Relaxed structures: HfS2 on SnSb2Te4

In the stack, the two sheets are strained by up to about 3% to share a cell.

The stack (Hf4S8Sb6Sn3Te12), relaxed in r2SCAN+rVV10:
33
Lattice="7.3718 0 0 3.6859 6.3842 0 0 0 31.4304" pbc="T T F"
Te 0.002 0.001 6.944
Te 3.688 2.128 6.944
Te 7.374 4.256 6.944
Sb 4.917 0 8.628
Sb 1.23 2.128 8.628
Sb 4.917 4.256 8.628
Te 2.459 0 10.626
Te 6.146 2.128 10.625
Te 2.459 4.257 10.626
Sn 0.001 0 12.533
Sn 3.687 2.128 12.531
Sn 7.373 4.257 12.531
Te 1.232 2.13 14.432
Te 4.916 4.258 14.434
Te 8.601 6.382 14.432
Sb 2.454 0.006 16.435
Sb 6.14 2.122 16.435
Sb 2.467 4.256 16.435
Te 0.003 0.004 18.13
Te 3.695 2.13 18.131
Te 7.365 4.251 18.099
S 2.15 1.231 21.572
S 5.831 1.236 21.57
S 3.993 4.418 21.57
S 7.68 4.426 21.604
Hf 0.308 0.17 22.989
Hf 3.995 0.174 22.995
Hf 2.155 3.359 22.993
Hf 5.834 3.361 22.995
S 3.992 2.299 24.41
S 7.678 2.294 24.4
S 5.831 5.493 24.401
S 9.527 5.494 24.4
